Computed properties of KNaIn2As2 (P21/m)

This crystal was modelled from RbInAs (C2/m; itself a constructed crystal) by replacing Rb by Na, then making a 2 + 2 superlattice of Na and K (100) planes (on the ordered crystal's own axes).

How was it computed?
VASP relaxed the cell in HSE06, with PBE PAW potentials (Na_pv, K_sv, As, In_d), a 450 eV cutoff, Gaussian smearing of 0.02 eV, 25% exact exchange screened at 0.2 1/Å, and energies, forces and stresses corrected to twice the k-points along each axis by r2SCAN's change. A copy was also relaxed with r2SCAN (VASP).

Computing times, on virtual CPUs of a shared Intel Xeon server
Method | k-points | One run
HSE06 (VASP) | 4×2×2 | 6.4 min on 16 CPUs
r2SCAN (VASP) | 5×3×2 | 7.1 min on 1 CPU
MS0 (VASP) | 5×3×2 | 8.7 min on 1 CPU
PBE0 (VASP) | 3×2×1 | 70 s on 6 CPUs
One run is the wall time to compute the 12-atom cell from scratch, at fixed geometry with those k-points, plus any analysis of its bands, orbitals and charges, which differs between methods. Semilocal runs correct the energies, forces and stresses of HSE06 (VASP) for a coarse k-mesh, and a single run's time leaves them out.

The HSE06 k-mesh is coarse, which can put its gap about 0.05 eV off.

Where are the atoms?
The crystal is monoclinic (P21/m). Its primitive cell in extended XYZ format, in Å:
12
Lattice="4.2915 0 0 0 7.7491 0.0291 0 -2.0281 10.5182" pbc="T T T"
As 0 5.645 1.73
As 2.146 4.465 7.364
As 2.146 1.09 3.558
As 0 0.242 8.442
K 0 2.344 1.266
K 2.146 4.391 4.022
Na 2.146 1.441 6.632
Na 0 3.266 9.175
In 0 -0.468 4.013
In 2.146 -1.256 9.216
In 2.146 7.203 1.275
In 0 5.963 6.59

What does the calculation predict?
Band gap (eV): HSE06 gives 0.86, r2SCAN gives 0.66
Formation energy (eV/atom): HSE06 gives −0.476, r2SCAN gives −0.539
Volume per atom (Å³): HSE06 gives 29.17, r2SCAN gives 29.08

In HSE06 the gap is indirect. PBE0 typically makes a semiconductor's gap 0.5 eV too wide. The hybrid PBE0 in the program VASP disagrees on the band gap, giving 1.57 eV. Local-orbital LDA in the program SIESTA disagrees on the band gap, giving 0.26 eV.

What is known of its stability?
At 0 K, the machine-learned potential SevenNet-0 finds no imaginary vibration in a supercell of 24 atoms.